Relaxed surfaces of GeSi11C12 (P31m)

Miller indices refer to the conventional cell with roughly a = 5.3 Å, c = 10.1 Å. A slab's termination, or an adsorbate's site, needn't be the most stable one. Unless it was free, the lattice is the bulk crystal's, which may come from another functional.

A (11-20) slab (48 C, 4 Ge and 44 Si atoms), relaxed in r2SCAN with the first 48 atoms held:
96
Lattice="9.2615 0 0 0 10.1406 0 0 0 22.842" pbc="T T F"
Si 3.078 7.594 9.648
Si 6.184 7.594 9.648
C 3.035 9.487 9.624
C 6.227 9.487 9.624
Si 0 2.549 9.66
Si 3.082 2.549 9.651
Si 6.18 2.549 9.651
C 0 4.447 9.657
C 3.084 4.447 9.652
C 6.177 4.447 9.652
Si 0 7.594 9.664
C 0 9.487 9.714
Ge 4.631 0.004 10.545
C 1.544 1.905 10.545
C 7.718 1.905 10.545
C 4.631 1.973 10.545
Si 1.544 5.072 10.545
Si 4.631 5.074 10.545
Si 7.718 5.072 10.545
C 1.544 6.963 10.545
C 4.631 6.984 10.545
C 7.718 6.963 10.545
Si 1.544 10.136 10.545
Si 7.718 10.136 10.545
Si 1.549 2.549 12.324
Si 4.631 2.549 12.334
Si 7.712 2.549 12.324
C 1.547 4.447 12.325
C 4.631 4.447 12.331
C 7.715 4.447 12.325
Si 1.553 7.594 12.322
Si 4.631 7.594 12.338
Si 7.709 7.594 12.322
C 1.596 9.487 12.297
C 7.666 9.487 12.297
C 4.631 9.487 12.388
Ge 0 0.004 13.218
C 3.087 1.905 13.218
C 6.174 1.905 13.218
C 0 1.973 13.218
Si 0 5.074 13.218
Si 3.087 5.072 13.218
Si 6.174 5.072 13.218
C 0 6.984 13.218
C 3.087 6.963 13.218
C 6.174 6.963 13.218
Si 3.087 10.136 13.218
Si 6.174 10.136 13.218
C 1.594 9.397 7.012
C 7.667 9.397 7.012
C 4.631 4.349 7.092
C 1.547 4.378 7.083
C 7.714 4.378 7.083
C 4.631 9.426 7.089
Si 4.631 2.629 7.23
Si 1.551 2.659 7.222
Si 7.71 2.659 7.222
Si 1.554 7.684 7.21
Si 4.631 7.706 7.233
Si 7.707 7.684 7.21
C 3.082 1.829 7.825
C 6.179 1.829 7.825
C 0 1.892 7.822
Si 0 5.013 7.807
Si 3.092 5.007 7.806
Si 6.17 5.007 7.806
C 0 6.911 7.829
C 3.093 6.893 7.826
C 6.168 6.893 7.826
Ge 0 10.077 7.769
Si 3.086 10.068 7.787
Si 6.175 10.068 7.787
C 0 4.369 15.048
C 3.084 4.37 15.038
C 6.178 4.37 15.038
C 3.039 9.42 15.035
C 6.222 9.42 15.035
Si 0 2.483 15.078
Si 3.074 2.482 15.064
Si 6.187 2.482 15.064
Si 0 7.528 15.09
Si 3.076 7.533 15.065
Si 6.185 7.533 15.065
C 0 9.413 15.137
Si 1.543 5.164 15.645
Si 4.631 5.17 15.641
Si 7.718 5.164 15.645
Si 1.535 0.102 15.669
Si 7.727 0.102 15.669
Ge 4.631 0.086 15.754
C 1.541 1.827 15.79
C 7.72 1.827 15.79
C 4.631 1.891 15.795
C 1.544 6.88 15.796
C 4.631 6.893 15.772
C 7.717 6.88 15.796

A (10-10) slab (36 C, 3 Ge and 33 Si atoms), relaxed in r2SCAN:
72
Lattice="5.3471 0 0 0 10.1406 0 0 0 26.3531" pbc="T T F"
C 1.743 9.401 6.947
C 0.016 6.887 7.05
C 0.038 1.827 7.064
C 1.756 4.381 7.053
Si 0.187 0.086 7.185
Si 1.608 2.652 7.223
Si 0.169 5.162 7.23
Si 1.602 7.678 7.204
C 2.695 1.947 8.534
Si 4.463 2.533 8.507
C 4.439 4.424 8.539
Si 2.676 5.063 8.508
C 2.686 6.965 8.533
Si 4.458 7.58 8.5
C 4.503 9.467 8.511
Ge 2.685 10.132 8.477
Si 0.005 0.002 10.085
C 5.341 1.91 10.093
Si 1.776 2.552 10.104
C 1.787 4.451 10.095
Si 0.003 5.077 10.101
C 5.335 6.969 10.089
Si 1.768 7.601 10.106
C 1.76 9.494 10.125
C 2.675 1.906 11.634
Si 4.453 2.551 11.627
C 4.451 4.449 11.633
Si 2.671 5.074 11.633
C 2.671 6.966 11.633
Si 4.448 7.596 11.621
C 4.425 9.49 11.574
Si 2.671 10.137 11.624
Ge 0 0.009 13.177
C 5.346 1.976 13.177
Si 1.785 2.555 13.177
C 1.785 4.452 13.177
Si 0 5.08 13.177
C 5.343 6.989 13.177
Si 1.788 7.6 13.177
C 1.843 9.492 13.177
C 2.675 1.906 14.719
Si 4.453 2.551 14.726
C 4.451 4.449 14.721
Si 2.671 5.074 14.72
C 2.671 6.966 14.72
Si 4.448 7.596 14.732
Si 2.671 10.137 14.729
C 4.425 9.49 14.779
Si 1.776 2.552 16.249
Si 1.768 7.601 16.247
C 1.76 9.494 16.228
Si 0.005 0.002 16.268
C 5.341 1.91 16.261
C 1.787 4.451 16.258
Si 0.003 5.077 16.252
C 5.335 6.969 16.264
C 2.695 1.947 17.82
Si 4.463 2.533 17.846
C 4.439 4.424 17.814
Si 2.676 5.063 17.845
C 2.686 6.965 17.82
C 4.503 9.467 17.842
Si 4.458 7.58 17.854
Ge 2.685 10.132 17.876
Si 1.608 2.652 19.13
Si 0.169 5.162 19.123
Si 1.602 7.678 19.149
Si 0.187 0.086 19.168
C 0.038 1.827 19.289
C 1.756 4.381 19.3
C 0.016 6.887 19.303
C 1.743 9.401 19.406

A (0001) slab (24 C, 2 Ge and 22 Si atoms), relaxed in r2SCAN with the first 24 atoms held:
48
Lattice="5.3471 0 0 -2.6736 4.6308 0 0 0 32.2807" pbc="T T F"
C 0 0 12.029
C 2.674 1.544 12.008
C 0 3.087 12.008
Si 1.793 0 12.639
Si -0.897 1.553 12.639
Si 1.777 3.078 12.639
C 1.843 0 14.533
C -0.921 1.596 14.533
C 1.752 3.035 14.533
Ge 0 0 15.19
Si 2.674 1.544 15.181
Si 0 3.087 15.181
C 2.674 1.544 17.091
C 0 3.087 17.091
C 0 0 17.159
Si 1.789 0 17.735
Si -0.894 1.549 17.735
Si 1.779 3.082 17.735
C 1.786 0 19.633
C -0.893 1.547 19.633
C 1.781 3.084 19.633
Si 0 0 20.26
Si 2.674 1.544 20.258
Si 0 3.087 20.258
C 0 0 7.2
C 2.674 1.544 7.18
C 0 3.087 7.18
Si 1.786 0 7.536
Si -0.893 1.547 7.536
Si 1.78 3.084 7.536
C 1.78 0 9.539
C -0.89 1.542 9.539
C 1.783 3.089 9.539
Si 0 0 10.102
Si 2.674 1.544 10.092
Si 0 3.087 10.092
C 0 0 22.17
C 2.674 1.544 22.169
C 0 3.087 22.169
Si 1.769 0 22.788
Si -0.885 1.532 22.788
Si 1.789 3.099 22.788
C 1.804 0 24.709
C -0.902 1.562 24.709
C 1.772 3.068 24.709
Si 2.674 1.544 25.051
Si 0 3.087 25.051
Ge 0 0 25.799

A (11-21) slab (48 C, 4 Ge and 44 Si atoms), relaxed in r2SCAN with the first 36 atoms held:
96
Lattice="9.2615 0 0 -4.6308 10.4871 0 0 0 23.6541" pbc="T T F"
Si -1.549 3.6 10.018
Si 1.549 3.6 10.018
Si 4.631 3.603 10.027
Si 0 6.269 10.239
Si 3.087 6.267 10.24
Si 6.174 6.267 10.24
C 1.596 0.497 10.808
C 7.666 0.497 10.808
C 4.631 0.52 10.896
C 3.087 3.205 11.047
C 6.174 3.205 11.047
C 0 3.271 11.03
Si -3.078 9.159 11.315
Si 0 9.163 11.33
Si 3.078 9.159 11.315
Ge 0 1.367 11.531
Si 3.087 1.359 11.534
Si 6.174 1.359 11.534
C 0 6.119 12.126
C 3.084 6.117 12.12
C 6.177 6.117 12.12
C -1.544 8.778 12.343
C 1.544 8.778 12.343
C 4.631 8.798 12.337
Si 0 4.284 12.612
Si 3.082 4.282 12.603
Si 6.18 4.282 12.603
Si -1.544 6.949 12.825
Si 1.544 6.949 12.825
Si 4.631 6.951 12.824
C 3.035 1.178 13.393
C 6.227 1.178 13.393
C 0 1.201 13.481
C -1.544 3.887 13.632
C 1.544 3.887 13.632
C 4.631 3.953 13.615
C 0 4.546 7.017
C 3.06 4.823 7.119
C 6.201 4.823 7.119
C 4.631 7.411 7.257
C -0.679 7.247 7.479
C 0.679 7.247 7.479
Si 3.075 3.158 7.621
Si 6.186 3.158 7.621
Si -1.431 5.511 7.558
Si 1.431 5.511 7.558
Si 4.631 5.615 7.65
Si 0 2.971 7.663
C -1.577 10.236 8.345
C 1.577 10.236 8.345
C 4.631 2.557 8.404
C 4.631 10.321 8.441
C 1.575 2.447 8.453
C 7.687 2.447 8.453
Si 4.631 8.526 8.722
Ge 4.631 0.638 8.848
Si -1.463 8.485 8.754
Si 1.463 8.485 8.754
Si 1.56 0.605 8.873
Si 7.702 0.605 8.873
C -1.538 5.432 9.557
C 1.538 5.432 9.557
C 4.631 5.422 9.609
C -3.059 8.067 9.735
C 3.059 8.067 9.735
C 0 8.116 9.887
Si -1.55 9.853 13.874
Si 1.55 9.853 13.874
Si 4.631 9.867 13.906
Si 1.54 2.05 14.118
Si 7.722 2.05 14.118
Ge 4.631 2.054 14.099
C -1.546 6.764 14.79
C 1.546 6.764 14.79
C 4.631 6.766 14.794
C -3.084 9.454 14.92
C 0 9.472 14.889
C 3.084 9.454 14.92
Si -3.085 7.657 15.142
Si 3.085 7.657 15.142
Si 0 7.661 15.21
Si -1.558 4.904 15.265
Si 1.558 4.904 15.265
Si 4.631 4.906 15.278
C 1.598 1.767 16.064
C 7.663 1.767 16.064
C 0 4.505 16.111
C 3.091 4.456 16.136
C 6.171 4.456 16.136
C 4.631 1.786 16.163
Si 3.1 2.746 16.445
Si 6.162 2.746 16.445
Ge 0 2.745 16.567
Si -3.011 10.404 16.634
Si 0 10.385 16.622
Si 3.011 10.404 16.634
